Relaxed structures from a DFT study of N on O's site in a stack of amorphous SiO2 between TiN(001) electrodes with 1.7 more O per nm²

They can include metastable forms and reference structures, such as a clean host or a free molecule. Learned potentials proposed many of the starting structures, and made any amorphous part.

A periodic cell (N66O91Si44Ti65), relaxed in r2SCAN:
266
Lattice="10.79 0 0 0 10.79 0 -0.142 -1.2255 29.3194" pbc="T T T"
N 3.215 2.702 0.035
N 0.753 4.357 0.044
N 4.884 5.18 0.026
N 2.378 6.886 0.016
N 3.999 9.343 0.04
N 1.535 0.228 0.107
Ti 3.618 0.577 0.101
N 5.723 1.043 0.106
Ti 7.804 1.396 0.125
N 9.906 1.87 0.083
Ti 9.553 3.96 0.081
N 9.014 6.036 0.128
Ti 4.419 7.322 0.053
N 6.566 7.71 0.09
N 10.663 8.526 0.125
N 8.231 10.189 0.051
Ti 1.181 2.29 0.196
Ti 2.803 4.781 0.158
Ti 8.632 8.129 0.206
Ti 10.274 10.614 0.218
N 3.654 0.631 2.149
Ti 3.299 2.706 2.15
N 5.328 3.131 2.113
N 9.444 3.954 2.146
N 2.82 4.79 2.138
Ti 4.927 5.194 2.129
N 6.969 5.608 2.113
N 0.323 6.444 2.146
N 4.466 7.268 2.135
N 1.981 8.934 2.136
N 6.128 9.765 2.142
Ti 1.587 0.171 2.2
Ti 5.72 1.056 2.158
N 7.793 1.478 2.154
Ti 9.86 1.909 2.2
N 1.17 2.296 2.164
Ti 0.706 4.403 2.181
Ti 9.029 5.996 2.181
Ti 2.402 6.909 2.159
Ti 6.519 7.662 2.174
N 8.623 8.103 2.186
Ti 10.743 8.489 2.21
Ti 4.037 9.346 2.152
Ti 8.188 10.2 2.197
N 10.281 10.595 2.193
Ti 7.372 3.547 2.27
Ti 3.669 0.639 4.236
Ti 6.954 5.63 4.241
N 1.587 0.213 4.292
N 5.721 1.046 4.274
Ti 7.79 1.444 4.298
N 9.881 1.882 4.314
Ti 1.182 2.297 4.308
N 3.242 2.71 4.26
Ti 5.293 3.132 4.311
N 7.391 3.552 4.288
Ti 9.479 3.972 4.266
N 0.751 4.38 4.289
Ti 2.826 4.793 4.255
N 4.898 5.205 4.263
N 9.045 6.029 4.3
Ti 0.338 6.448 4.295
N 2.4 6.87 4.278
Ti 4.474 7.276 4.283
N 6.548 7.695 4.29
Ti 8.63 8.101 4.314
N 10.716 8.504 4.295
Ti 1.989 8.934 4.347
N 4.064 9.354 4.283
Ti 6.149 9.756 4.292
N 8.212 10.171 4.298
Ti 10.284 10.575 4.3
Ti 9.88 1.895 6.349
N 10.296 -0.202 6.417
Ti 1.621 0.218 6.403
N 3.67 0.65 6.439
Ti 5.726 1.047 6.391
N 7.809 1.475 6.432
N 1.162 2.297 6.374
Ti 3.218 2.704 6.356
N 5.325 3.141 6.403
Ti 7.433 3.587 6.404
Ti 0.701 4.377 6.411
N 2.828 4.793 6.401
Ti 4.942 5.229 6.396
N 6.977 5.616 6.439
Ti 9.024 5.982 6.419
Ti 2.425 6.865 6.393
N 4.483 7.285 6.42
Ti 6.548 7.658 6.401
N 8.636 8.089 6.411
Ti 10.719 8.497 6.398
N 2.008 8.935 6.433
Ti 4.092 9.38 6.408
N 6.151 9.761 6.424
Ti 8.2 10.176 6.394
N 9.465 3.94 6.474
N 0.333 6.438 6.452
Ti 10.28 -0.339 8.431
Ti 7.748 1.444 8.424
Ti 1.27 2.303 8.386
N 3.24 2.752 8.393
Ti 5.304 3.154 8.378
Ti 2.848 4.784 8.422
Ti 8.629 8.069 8.404
Ti 2.022 8.958 8.446
N 1.604 0.213 8.489
N 5.759 1.075 8.53
N 7.386 3.564 8.535
N 0.744 4.327 8.453
N 2.451 6.866 8.5
Ti 4.48 7.283 8.452
N 6.559 7.665 8.469
N 10.715 8.494 8.548
N 4.074 9.406 8.51
N 8.244 10.176 8.482
N 4.904 5.216 8.558
N 9.031 6.041 8.557
Ti 0.389 6.456 8.637
Ti 6.171 9.785 8.572
Ti 3.719 0.709 8.692
Ti 9.403 4.101 8.788
Ti 6.919 5.659 8.858
N 9.839 1.787 9.025
O 6.393 9.579 10.447
O 1.177 2.128 10.528
O 0.657 6.117 10.486
O 3.679 1.462 10.586
Si 10.453 1.486 10.588
O 10.533 -0.187 10.691
O 9.371 4.159 10.724
O 6.934 5.873 10.763
O 2.688 4.141 10.851
O 4.194 8.03 10.955
O 1.763 8.766 10.989
Si 2.646 2.495 11.218
Si 1.564 5.242 11.457
Si 5.487 8.922 11.538
Si 0.714 9.776 11.719
O 8.622 7.638 11.904
Si 2.861 7.874 11.879
O 9.898 2.03 12.01
Si 9.939 3.679 12.137
Si 7.265 6.707 12.082
O 2.478 6.357 12.223
O 0.634 4.313 12.401
O 1.531 0.102 12.495
O 6.148 7.795 12.491
O 4.948 10.113 12.505
O 10.712 8.934 12.812
O 2.562 2.361 12.865
Si 9.485 8.006 13.216
O 3.062 8.582 13.337
O 7.509 5.896 13.499
O 9.211 4.003 13.56
Si 2.085 1.04 13.67
O 10.011 6.603 13.85
Si 4.108 9.741 13.816
Si 8.904 5.445 14.197
O 3.321 0.251 14.378
O 8.659 8.806 14.378
O 0.912 1.229 14.787
O 5.122 9.168 14.928
O 8.934 5.425 15.834
Si 8.799 9.219 15.932
O 10.035 -0.498 16.108
Si 0.465 0.602 16.214
Si 5.702 9.204 16.413
O 7.285 9.688 16.436
O 9.248 7.912 16.807
O 1.884 0.144 16.895
Si 9.58 6.343 17.001
O 5.667 7.692 17.04
O 0.449 6.046 17.078
O 4.573 -0.699 17.24
O 10.639 1.768 17.163
Si 3.029 -0.574 17.779
O 2.36 8.714 17.881
N 1.167 6.102 18.341
O 8.959 5.843 18.411
Si 5.444 7.164 18.545
Si 10.495 1.991 18.743
O 6.142 5.696 18.74
Si 2.34 7.365 18.722
O 3.868 6.833 18.838
O 0.539 3.384 19.052
O 3.213 0.193 19.208
O 8.929 2 19.179
O 0.456 0.806 19.54
Si 0.783 4.886 19.521
O 6.004 8.385 19.491
O 6.748 0.333 19.709
O 6.601 3.002 19.721
Si 6.369 4.6 19.934
Si 8.944 5.967 20.023
Si 7.58 1.714 20.064
O 1.889 7.76 20.258
Si 6.2 9.728 20.423
O 10.351 5.296 20.489
O 8.891 7.5 20.45
O 2.079 5.171 20.642
O 7.713 5.132 20.665
Si 3.365 0.087 20.827
O 4.978 4.726 20.779
O 10.034 9.741 20.921
Si 0.39 0.09 20.996
O 4.719 -0.804 21.079
O 1.894 -0.453 21.338
Si 3.625 4.969 21.547
Si 1.925 6.778 21.505
Si 8.884 8.746 21.478
O 7.382 9.358 21.481
O 8.047 1.582 21.62
O 3.591 1.465 21.657
O 10.668 1.194 22.055
O 3.396 6.477 22.119
O 0.735 6.899 22.497
O 3.304 3.86 22.595
Si 9.239 1.554 22.75
O 9.325 8.278 22.956
Si 3.564 2.311 23.052
O 9.264 5.706 23.088
O 9.425 3.058 23.294
Si 10.179 6.993 23.45
O 7.069 4.102 23.632
O 5.045 2.29 23.726
Si 8.665 4.386 23.835
O 8.963 0.458 23.924
O 2.236 2.037 23.922
Si 6.075 3.208 24.605
O -0.033 7.176 24.927
O 1.757 9.198 25.032
O 3.832 0.152 25.09
Si 1.357 2.148 25.292
Si 9.622 0.174 25.425
O 0.219 1.015 25.375
O 5.107 4.236 25.393
O 9.04 4.685 25.36
O 0.618 3.56 25.479
O 4.14 8.261 25.483
O 7.078 2.424 25.596
O 6.289 6.63 25.57
Si 3.198 9.539 25.674
Si 0.547 8.417 25.848
O 10.06 9.457 25.83
Si 10.173 4.15 26.386
Si 5.782 5.297 26.416
Si 5.283 7.609 26.423
O 8.539 0.616 26.549
O 2.41 1.927 26.506
Si 3.7 0.93 26.574
Si 7.899 2.09 26.983
O 3.219 -0.565 27.219
O 4.945 1.626 27.219
O 9.349 2.936 27.16
O 4.623 6.228 27.204
O 1.203 7.985 27.228
O 6.851 4.603 27.339
O -0.052 5.224 27.383
O 5.967 8.646 27.377
N 7.339 2.117 28.613
Ti 1.717 7.726 29.133
Ti 5.096 1.861 29.182
Ti 6.815 4.502 29.283
Ti 0.17 5.246 29.276
Ti 6.042 8.542 29.305

A periodic cell (N66O91Si44Ti65, net moment 0.3 μB), relaxed in r2SCAN:
266
Lattice="10.79 0 0 0 10.79 0 -0.142 -1.2255 29.3194" pbc="T T T"
N 3.231 2.694 0.047
N 4.9 5.165 0.037
N 2.391 6.89 0.029
Ti 4.426 7.319 0.039
N 3.998 9.331 0.038
N 1.545 0.208 0.107
Ti 3.622 0.566 0.08
N 5.741 1.031 0.113
Ti 7.827 1.388 0.118
N 9.924 1.862 0.101
Ti 9.576 3.959 0.083
N 0.774 4.349 0.059
N 6.581 7.705 0.111
N 10.686 8.519 0.132
N 8.245 10.178 0.053
Ti 1.192 2.283 0.19
Ti 2.815 4.758 0.153
N 9.03 6.036 0.151
Ti 8.64 8.123 0.209
Ti 10.285 10.606 0.216
N 3.66 0.62 2.14
N 7.801 1.469 2.148
N 5.335 3.119 2.116
N 9.454 3.945 2.145
N 2.829 4.781 2.135
Ti 4.935 5.184 2.128
N 6.976 5.599 2.118
N 4.472 7.257 2.131
Ti 4.037 9.335 2.149
N 6.134 9.755 2.141
Ti 1.596 0.151 2.201
Ti 5.729 1.041 2.154
Ti 9.872 1.898 2.203
N 1.179 2.284 2.16
Ti 3.304 2.694 2.152
Ti 0.718 4.398 2.189
Ti 9.038 5.989 2.193
N 0.334 6.436 2.155
Ti 2.41 6.904 2.166
Ti 6.521 7.657 2.183
N 8.633 8.096 2.188
Ti 10.762 8.484 2.217
N 1.991 8.924 2.164
Ti 8.196 10.19 2.197
N 10.289 10.585 2.194
Ti 7.378 3.537 2.269
Ti 3.67 0.627 4.225
Ti 2.824 4.779 4.248
N 1.587 0.202 4.293
N 5.72 1.034 4.27
Ti 7.79 1.429 4.296
N 9.881 1.871 4.315
Ti 1.184 2.283 4.309
N 3.243 2.698 4.262
Ti 5.289 3.121 4.315
N 7.392 3.539 4.283
Ti 9.482 3.958 4.257
N 0.751 4.368 4.294
N 4.896 5.193 4.26
Ti 6.953 5.62 4.255
N 9.045 6.017 4.302
Ti 0.339 6.439 4.3
N 2.4 6.86 4.283
Ti 4.472 7.265 4.277
N 6.547 7.685 4.291
Ti 8.629 8.096 4.313
N 10.716 8.493 4.3
N 4.064 9.343 4.284
Ti 6.149 9.744 4.289
N 8.21 10.16 4.298
Ti 10.282 10.563 4.297
Ti 1.988 8.925 4.365
Ti 9.873 1.884 6.349
N 10.289 -0.215 6.422
Ti 1.617 0.198 6.406
N 3.66 0.637 6.431
Ti 5.713 1.034 6.384
N 7.801 1.461 6.429
N 1.154 2.281 6.377
Ti 3.209 2.682 6.355
N 5.317 3.128 6.399
Ti 7.433 3.567 6.392
Ti 0.685 4.363 6.411
N 2.817 4.779 6.409
Ti 4.928 5.214 6.388
N 6.967 5.604 6.44
Ti 9.019 5.966 6.41
Ti 2.416 6.86 6.398
N 4.472 7.274 6.429
Ti 6.533 7.655 6.394
N 8.627 8.076 6.415
Ti 10.714 8.485 6.403
N 1.999 8.921 6.449
Ti 4.077 9.373 6.411
N 6.142 9.751 6.418
Ti 8.195 10.166 6.394
N 9.457 3.924 6.463
N 0.325 6.425 6.457
Ti 7.74 1.433 8.421
Ti 1.253 2.284 8.394
N 3.228 2.735 8.391
Ti 5.287 3.14 8.368
N 0.723 4.303 8.444
Ti 2.838 4.767 8.432
Ti 8.616 8.059 8.411
Ti 10.26 10.435 8.443
N 1.596 0.199 8.485
N 5.743 1.066 8.518
N 7.377 3.543 8.518
N 4.873 5.202 8.528
N 9.021 6.021 8.543
N 2.436 6.846 8.502
Ti 4.462 7.274 8.473
N 6.54 7.673 8.451
N 10.696 8.475 8.547
Ti 2.005 8.95 8.473
N 4.061 9.404 8.494
N 8.227 10.16 8.481
Ti 6.159 9.771 8.588
Ti 3.702 0.704 8.739
Ti 0.364 6.436 8.655
Ti 6.899 5.636 8.776
Ti 9.379 4.083 8.854
N 9.819 1.772 9.023
O 6.329 9.617 10.439
O 1.145 2.081 10.519
O 0.613 6.062 10.465
O 3.632 1.42 10.574
Si 10.422 1.448 10.602
O 6.819 5.837 10.617
O 10.49 -0.224 10.67
O 9.322 4.138 10.733
O 2.639 4.086 10.859
O 4.166 8.03 10.885
O 1.767 8.789 10.91
Si 2.597 2.443 11.25
Si 1.521 5.201 11.465
Si 5.436 8.928 11.536
Si 0.661 9.705 11.709
O 8.531 7.535 11.782
Si 2.835 7.866 11.826
O 9.844 2.011 11.994
Si 7.159 6.64 11.96
O 2.456 6.34 12.141
Si 9.868 3.655 12.182
O 0.568 4.293 12.4
O 6.089 7.754 12.409
O 1.389 0.041 12.545
O 4.91 10.077 12.535
O 10.69 8.682 12.645
O 2.501 2.276 12.865
Si 9.358 7.934 13.132
O 7.277 5.694 13.259
O 3.019 8.547 13.278
O 9.09 3.946 13.561
Si 2.009 0.971 13.72
O 9.712 6.517 13.836
Si 4.07 9.667 13.857
O 8.577 8.923 14.145
Si 8.583 5.367 14.158
O 3.264 0.18 14.365
O 0.873 1.223 14.824
O 5.044 9.038 14.952
O 8.255 5.437 15.727
Si 8.742 9.22 15.757
O 10.02 -0.562 15.959
Si 0.421 0.541 16.255
O 7.247 9.688 16.291
O 9.208 7.828 16.415
Si 5.666 9.192 16.446
O 1.857 0.122 16.911
Si 9.089 6.279 16.866
O 10.458 5.478 17.067
O 4.561 -0.634 17.187
O 10.484 1.622 17.184
O 5.686 7.742 17.178
Si 3.043 -0.517 17.848
O 2.413 8.824 18.131
N 1.971 6.044 18.237
O 8.37 6.356 18.304
Si 0.579 5.196 18.425
O 0.568 3.563 18.639
Si 10.533 2.191 18.698
Si 5.581 7.353 18.761
O 6.024 5.793 18.981
Si 2.525 7.412 18.95
O 3.325 0.402 19.176
O 8.986 2.27 19.234
O 4.106 7.386 19.352
O 6.364 8.609 19.5
O 0.525 1.108 19.625
O 6.908 0.534 19.747
O 10.435 5.64 19.733
Si 8.953 6.229 19.816
O 6.631 3.182 19.954
Si 7.677 1.931 20.137
Si 6.45 4.795 20.193
O 1.838 7.73 20.43
O 8.989 7.682 20.481
Si 6.388 9.928 20.46
O 7.921 5.299 20.665
Si 3.5 0.28 20.79
O 10.165 -0.859 20.941
O 4.871 -0.595 21.047
Si 0.519 0.283 21.012
O 2.461 5.159 20.974
O 2.031 -0.256 21.312
O 5.299 5.011 21.309
Si 9.028 8.917 21.489
Si 2.016 6.643 21.587
O 7.543 9.584 21.575
O 3.703 1.659 21.662
O 8.178 1.722 21.689
Si 3.821 5.183 21.907
O 0.018 1.282 22.196
O 0.728 6.668 22.53
O 3.429 6.68 22.488
Si 9.357 1.651 22.798
O 3.648 4.013 22.99
O 9.5 8.392 22.957
Si 3.687 2.414 23.094
O 9.157 5.812 23.178
O 9.517 3.141 23.412
Si 10.224 7.012 23.401
O 7.103 4.085 23.721
O 5.136 2.15 23.85
O 2.332 2.064 23.949
Si 8.686 4.445 23.877
O 9.039 0.562 24.003
Si 6.122 3.154 24.638
O -0.035 7.189 24.936
O 3.886 0.125 25.11
O 1.778 9.211 25.06
Si 1.441 2.175 25.287
O 9.059 4.71 25.431
Si 9.698 0.215 25.459
O 0.312 1.034 25.479
O 0.684 3.575 25.542
O 5.146 4.151 25.484
O 4.14 8.235 25.533
O 6.302 6.597 25.584
O 7.122 2.415 25.685
Si 3.223 9.531 25.673
Si 0.548 8.417 25.805
O 10.107 9.491 25.903
Si 10.214 4.154 26.388
Si 5.806 5.265 26.42
Si 5.297 7.576 26.419
O 2.495 1.963 26.527
O 8.62 0.615 26.635
Si 3.74 0.923 26.557
Si 7.965 2.082 27.016
O 3.242 -0.562 27.239
O 9.394 2.955 27.226
O 4.651 6.201 27.235
O 1.222 7.958 27.213
O 4.988 1.578 27.264
O 6.889 4.633 27.388
O -0.017 5.218 27.424
O 5.993 8.604 27.392
N 7.377 2.126 28.665
Ti 1.713 7.727 29.01
Ti 5.109 1.848 29.155
Ti 6.837 4.496 29.269
Ti 0.189 5.244 29.265
Ti 6.061 8.536 29.279

A periodic cell (N66O91Si44Ti65, net moment 0.2 μB), relaxed in HSE06:
266
Lattice="10.79 0 0 0 10.79 0 -0.142 -1.2255 29.3194" pbc="T T T"
Ti 7.001 5.782 0.001
Ti 0.323 6.47 -0.002
Ti 6.245 9.74 0.02
N 1.536 0.197 0.14
Ti 3.626 0.557 0.132
N 5.749 1.032 0.146
N 3.23 2.68 0.071
Ti 9.608 3.916 0.115
N 0.774 4.33 0.095
N 4.892 5.153 0.077
N 2.392 6.904 0.06
Ti 4.351 7.328 0.056
N 3.963 9.313 0.067
N 8.256 10.18 0.057
Ti 7.796 1.364 0.152
N 9.931 1.862 0.153
Ti 1.217 2.283 0.225
Ti 2.807 4.728 0.205
N 9.022 6.04 0.184
N 6.596 7.709 0.155
Ti 8.656 8.156 0.248
N 10.69 8.52 0.169
Ti 10.267 10.608 0.276
N 5.329 3.115 2.135
N 9.447 3.942 2.141
Ti 4.955 5.178 2.144
N 6.979 5.595 2.114
N 4.475 7.245 2.128
Ti 1.621 0.126 2.222
N 3.668 0.617 2.15
Ti 5.708 1.042 2.168
N 7.799 1.468 2.169
N 1.181 2.277 2.168
Ti 3.308 2.689 2.174
Ti 0.694 4.399 2.22
N 2.826 4.774 2.154
Ti 9.026 5.97 2.223
N 0.331 6.428 2.16
Ti 2.41 6.912 2.212
Ti 6.509 7.632 2.221
N 8.638 8.094 2.204
N 1.986 8.918 2.196
Ti 4.021 9.33 2.176
N 6.128 9.751 2.153
Ti 8.192 10.198 2.208
N 10.291 10.585 2.218
Ti 9.868 1.915 2.252
Ti 7.383 3.533 2.291
Ti 0.001 8.479 2.254
Ti 3.686 0.639 4.187
Ti 9.501 3.936 4.233
Ti 2.822 4.744 4.212
Ti 6.955 5.634 4.227
N 1.581 0.202 4.295
N 5.72 1.026 4.268
Ti 7.778 1.392 4.321
N 9.884 1.864 4.319
N 3.243 2.684 4.269
Ti 5.257 3.135 4.337
N 7.394 3.536 4.285
N 0.752 4.362 4.308
N 4.893 5.192 4.253
N 9.051 6.015 4.303
Ti 0.342 6.448 4.285
N 2.391 6.864 4.289
Ti 4.451 7.245 4.294
N 6.542 7.686 4.287
Ti 8.63 8.134 4.346
N 10.716 8.49 4.298
N 4.062 9.34 4.289
Ti 6.185 9.722 4.258
N 8.21 10.16 4.309
Ti 10.248 10.544 4.271
Ti 1.222 2.277 4.351
Ti 1.975 8.952 4.406
Ti 9.847 1.884 6.327
Ti 3.21 2.657 6.344
N 10.279 -0.217 6.428
Ti 1.64 0.18 6.388
N 3.668 0.646 6.417
Ti 5.733 1.04 6.382
N 7.792 1.457 6.405
N 1.146 2.276 6.373
N 5.323 3.119 6.377
Ti 7.453 3.569 6.367
Ti 0.652 4.369 6.394
N 2.82 4.769 6.411
Ti 4.957 5.193 6.357
N 6.964 5.604 6.429
Ti 9.002 5.946 6.368
N 0.326 6.42 6.45
Ti 2.433 6.877 6.358
N 4.473 7.264 6.415
Ti 6.518 7.644 6.362
N 8.627 8.066 6.394
Ti 10.729 8.48 6.383
N 2 8.913 6.445
Ti 4.061 9.385 6.386
N 6.148 9.748 6.404
Ti 8.178 10.159 6.384
N 9.462 3.919 6.452
Ti 5.27 3.157 8.328
Ti 7.744 1.406 8.38
Ti 1.29 2.264 8.354
N 3.243 2.735 8.382
N 0.732 4.296 8.396
Ti 2.835 4.75 8.396
Ti 4.466 7.224 8.416
N 6.528 7.671 8.418
Ti 8.618 8.072 8.363
Ti 2.004 8.981 8.426
Ti 10.233 10.413 8.432
N 1.599 0.194 8.463
N 5.741 1.056 8.494
N 7.392 3.547 8.477
N 4.874 5.21 8.495
N 9.022 6.009 8.504
N 2.443 6.838 8.451
N 10.696 8.472 8.53
N 4.066 9.408 8.451
N 8.22 10.156 8.466
Ti 0.372 6.448 8.619
Ti 6.145 9.744 8.574
Ti 3.731 0.733 8.74
Ti 9.366 4.103 8.826
Ti 6.911 5.653 8.752
N 9.814 1.765 8.983
O 0.635 6.05 10.405
O 6.296 9.601 10.406
O 1.142 2.091 10.478
O 10.49 -0.214 10.634
O 3.62 1.423 10.553
Si 10.421 1.458 10.561
O 6.831 5.848 10.572
O 9.33 4.135 10.681
O 2.64 4.085 10.842
O 4.134 8.042 10.864
O 1.748 8.795 10.905
Si 2.584 2.444 11.232
Si 1.522 5.203 11.436
Si 5.409 8.918 11.515
Si 0.642 9.713 11.694
O 8.499 7.552 11.768
Si 2.815 7.876 11.817
O 9.834 2.02 11.946
Si 7.145 6.64 11.932
Si 9.86 3.659 12.14
O 2.437 6.348 12.119
O 0.555 4.301 12.356
O 6.056 7.731 12.368
O 1.359 0.051 12.53
O 4.91 10.068 12.519
O 10.655 8.692 12.609
O 2.479 2.272 12.84
Si 9.33 7.948 13.117
O 7.259 5.679 13.215
O 3.015 8.551 13.264
O 9.076 3.955 13.508
Si 1.993 0.971 13.707
O 9.682 6.523 13.798
Si 4.068 9.669 13.846
Si 8.563 5.368 14.123
O 8.568 8.944 14.129
O 3.259 0.186 14.327
O 0.869 1.212 14.817
O 5.039 9.053 14.942
O 8.232 5.438 15.684
Si 8.737 9.222 15.746
O 10.019 -0.568 15.953
Si 0.421 0.532 16.255
O 7.242 9.691 16.276
O 9.197 7.817 16.37
Si 5.658 9.204 16.44
Si 9.079 6.268 16.829
O 1.86 0.125 16.903
O 10.429 5.45 17.018
O 4.553 -0.622 17.173
O 10.479 1.61 17.177
O 5.678 7.758 17.169
Si 3.043 -0.506 17.855
N 1.956 6.069 18.185
O 2.408 8.853 18.167
O 8.357 6.361 18.26
Si 0.591 5.217 18.367
O 0.566 3.576 18.595
Si 10.536 2.211 18.679
Si 5.564 7.37 18.752
Si 2.506 7.397 18.927
O 6.021 5.815 18.975
O 3.343 0.428 19.172
O 8.989 2.278 19.214
O 4.093 7.394 19.334
O 6.347 8.63 19.485
O 0.524 1.138 19.621
O 10.428 5.644 19.675
O 6.917 0.553 19.751
Si 8.958 6.245 19.763
O 6.65 3.207 19.945
Si 7.688 1.952 20.124
Si 6.461 4.82 20.179
O 1.835 7.696 20.427
O 9.007 7.706 20.415
Si 6.395 -0.849 20.45
O 7.929 5.336 20.638
Si 3.513 0.299 20.786
O 10.178 -0.842 20.931
O 4.885 -0.572 21.045
Si 0.527 0.303 20.996
O 2.488 5.125 20.992
O 2.04 -0.229 21.297
O 5.323 5.023 21.308
Si 9.046 8.916 21.448
O 7.561 9.581 21.549
Si 2.026 6.61 21.572
O 3.723 1.66 21.689
O 8.197 1.751 21.676
Si 3.847 5.182 21.911
O 0.027 1.291 22.19
O 0.738 6.612 22.525
O 3.434 6.673 22.481
Si 9.368 1.665 22.785
O 9.521 8.366 22.906
O 3.705 4.018 23.007
Si 3.718 2.423 23.111
O 9.158 5.806 23.22
O 9.529 3.142 23.428
Si 10.241 6.999 23.381
O 7.122 4.079 23.783
O 5.155 2.148 23.888
Si 8.705 4.438 23.915
O 9.045 0.576 23.989
O 2.367 2.088 23.979
Si 6.134 3.149 24.683
O -0.013 7.202 24.914
O 1.811 9.203 25.092
O 3.911 0.117 25.157
Si 1.459 2.174 25.301
Si 9.713 0.224 25.433
O 0.326 1.038 25.456
O 5.157 4.145 25.53
O 9.088 4.69 25.47
O 0.706 3.567 25.593
O 4.163 8.226 25.585
O 7.118 2.41 25.744
O 6.311 6.587 25.653
Si 3.249 9.523 25.709
Si 0.553 8.425 25.79
O 10.12 9.5 25.867
Si 10.234 4.137 26.434
Si 5.807 5.253 26.472
Si 5.311 7.568 26.479
O 8.657 0.617 26.627
Si 3.737 0.911 26.597
O 2.488 1.936 26.557
Si 7.987 2.06 27.048
O 1.185 7.963 27.227
O 3.252 -0.574 27.274
O 4.969 1.581 27.318
O 9.407 2.945 27.277
O 4.655 6.192 27.291
O 6.879 4.626 27.451
O -0.002 5.19 27.484
O 5.997 8.588 27.457
N 7.403 2.071 28.695
Ti 1.678 7.742 28.99
Ti 5.084 1.852 29.181
